Relaxed point defects in Y5Ni2 (C2/c)

Each is one defect in a periodic cell, named by the atoms that it adds and removes. Nearby atoms may have rearranged, and its site needn't be the most stable one. Unless it was free, the lattice is the bulk crystal's, which may come from another functional.

One interstitial H atom (HNi4Y10), relaxed in r2SCAN with the lattice free:
15
Lattice="-0.1783 6.3888 0.0192 -7.2617 -9.3969 -6.9048 6.3135 15.8287 13.7674" pbc="T T T"
Y -3.39 2.87 -2.193
Y -4.611 -0.302 -1.249
Ni -1.644 4.468 -0.505
Y -1.716 0.655 0.583
H -3.635 -0.4 0.731
Y -0.285 3.576 1.775
Y 1.117 7.011 2.875
Ni -2.466 8.345 2.952
Ni 1.357 4.48 3.952
Y -2.207 5.791 4.012
Y -0.829 9.142 5.14
Y 0.525 12.086 6.306
Ni 0.547 8.225 7.336
Y 3.532 13.206 8.1
Y 2.27 9.971 9.018
